Relaxed crystal structures

PdSnSe (Pca21), relaxed in vdW-DF3-opt2:
{"group": "Pca2_1", "cell": {"a": 6.346, "b": 6.324, "c": 6.321}, "sites": [["Pd", "4a", -0.0026, 0.2586, 0], ["Sn", "4a", 0.621, 0.8704, 0.6194], ["Se", "4a", 0.3734, 0.6286, 0.3734]]}

Tl2PdSe2 (Cmc21), relaxed in vdW-DF3-opt2:
{"group": "Cmc2_1", "cell": {"a": 3.721, "b": 12.426, "c": 11.531}, "sites": [["Pd", "4a", 0, 0.8764, 0], ["Se", "4a", 0, 0.4681, 0.1054], ["Se", "4a", 0, 0.2915, 0.888], ["Tl", "4a", 0, 0.1946, 0.145], ["Tl", "4a", 0, 0.949, 0.332]]}

K2PdTeSe (Imm2), relaxed in vdW-DF3-opt2:
{"group": "Imm2", "cell": {"a": 3.886, "b": 9.918, "c": 7.568}, "sites": [["Pd", "2a", 0, 0, 0], ["Se", "2b", 0, 0.5, 0.7147], ["Te", "2b", 0, 0.5, 0.2644], ["K", "4d", 0, 0.1986, 0.4728]]}

Na2PdTeSe (Imm2), relaxed in vdW-DF-cx:
{"group": "Imm2", "cell": {"a": 3.779, "b": 9.06, "c": 7.217}, "sites": [["Na", "4d", 0, 0.206, 0], ["Pd", "2a", 0, 0, 0.4712], ["Te", "2b", 0, 0.5, 0.2232], ["Se", "2b", 0, 0.5, 0.7423]]}

K4Pd2TeSe2S (Pmm2), relaxed in vdW-DF3-opt2:
{"group": "Pmm2", "cell": {"a": 3.784, "b": 9.667, "c": 7.393}, "sites": [["Pd", "1a", 0, 0, 0], ["S", "1c", 0.5, 0, 0.2054], ["Te", "1c", 0.5, 0, 0.7544], ["Pd", "1d", 0.5, 0.5, 0.4641], ["Se", "1b", 0, 0.5, 0.6858], ["Se", "1b", 0, 0.5, 0.2413], ["K", "2h", 0.5, 0.3062, 0.9722], ["K", "2g", 0, 0.1986, 0.4443]]}

Na2PdSe2 (Cmc21), relaxed in vdW-DF-cx:
{"group": "Cmc2_1", "cell": {"a": 3.713, "b": 10.768, "c": 11.272}, "sites": [["Pd", "4a", 0, 0.1367, 0], ["Se", "4a", 0, 0.7216, 0.122], ["Se", "4a", 0, 0.5508, 0.8789], ["Na", "4a", 0, 0.4363, 0.1188], ["Na", "4a", 0, 0.1729, 0.3431]]}

Na4Pd2TeSe2S (Cm), relaxed in vdW-DF3-opt2:
{"group": "Cm", "cell": {"a": 10.887, "b": 3.742, "c": 11.135, "beta": 90.58}, "sites": [["Pd", "2a", 0.1367, 0, 0], ["Te", "2a", 0.7318, 0, 0.1372], ["S", "2a", 0.5503, 0, 0.8905], ["Na", "2a", 0.4533, 0, 0.128], ["Na", "2a", 0.1717, 0, 0.3797], ["Pd", "2a", 0.8656, 0, 0.5184], ["Se", "2a", 0.2767, 0, 0.639], ["Se", "2a", 0.4517, 0, 0.3969], ["Na", "2a", 0.5627, 0, 0.6446], ["Na", "2a", 0.8382, 0, 0.8545]]}

K2PdPoSe (Imm2), relaxed in vdW-DF-cx:
{"group": "Imm2", "cell": {"a": 3.918, "b": 10.158, "c": 7.634}, "sites": [["Pd", "2a", 0, 0, 0], ["Se", "2b", 0, 0.5, 0.7086], ["Po", "2b", 0, 0.5, 0.254], ["K", "4d", 0, 0.2001, 0.4572]]}

K4Pd2PoSe2S (Pmm2), relaxed in vdW-DF-cx:
{"group": "Pmm2", "cell": {"a": 3.792, "b": 9.793, "c": 7.444}, "sites": [["Pd", "1a", 0, 0, 0], ["S", "1c", 0.5, 0, 0.2008], ["Po", "1c", 0.5, 0, 0.743], ["Pd", "1d", 0.5, 0.5, 0.4514], ["Se", "1b", 0, 0.5, 0.67], ["Se", "1b", 0, 0.5, 0.2313], ["K", "2h", 0.5, 0.3072, 0.9613], ["K", "2g", 0, 0.202, 0.4274]]}

K4Pd2PoSe2S (Cm), relaxed in vdW-DF-cx:
{"group": "Cm", "cell": {"a": 12.391, "b": 3.792, "c": 12.274, "beta": 105.79}, "sites": [["Pd", "2a", 0, 0, 0], ["S", "2a", 0.6019, 0, 0.0987], ["Po", "2a", 0.3703, 0, 0.8721], ["Pd", "2a", 0.485, 0, 0.4764], ["Se", "2a", 0.8754, 0, 0.3664], ["Se", "2a", 0.0933, 0, 0.5867], ["K", "2a", 0.3258, 0, 0.1372], ["K", "2a", 0.1287, 0, 0.316], ["K", "2a", 0.8232, 0, 0.6091], ["K", "2a", 0.6237, 0, 0.8255]]}

Rb4Pd2PoSe2S (Pmm2), relaxed in vdW-DF3-opt2:
{"group": "Pmm2", "cell": {"a": 3.844, "b": 10.253, "c": 7.629}, "sites": [["Pd", "1a", 0, 0, 0], ["Se", "1c", 0.5, 0, 0.2106], ["Po", "1c", 0.5, 0, 0.7518], ["Pd", "1d", 0.5, 0.5, 0.4773], ["S", "1b", 0, 0.5, 0.6752], ["Se", "1b", 0, 0.5, 0.2612], ["Rb", "2h", 0.5, 0.3146, 0.9625], ["Rb", "2g", 0, 0.2077, 0.4522]]}

Rb4Pd2PoSe2S (Pmma), relaxed in vdW-DF3-opt2:
{"group": "Pmma", "cell": {"a": 20.326, "b": 3.842, "c": 7.662}, "sites": [["Pd", "2b", 0, 0.5, 0], ["Se", "4i", 0.0043, 0, 0.2125], ["Pd", "2e", 0.25, 0, 0.5433], ["S", "2f", 0.25, 0.5, 0.7376], ["Po", "2f", 0.25, 0.5, 0.2941], ["Rb", "4j", 0.0952, 0.5, 0.5131], ["Rb", "4i", 0.15, 0, 0.9733]]}
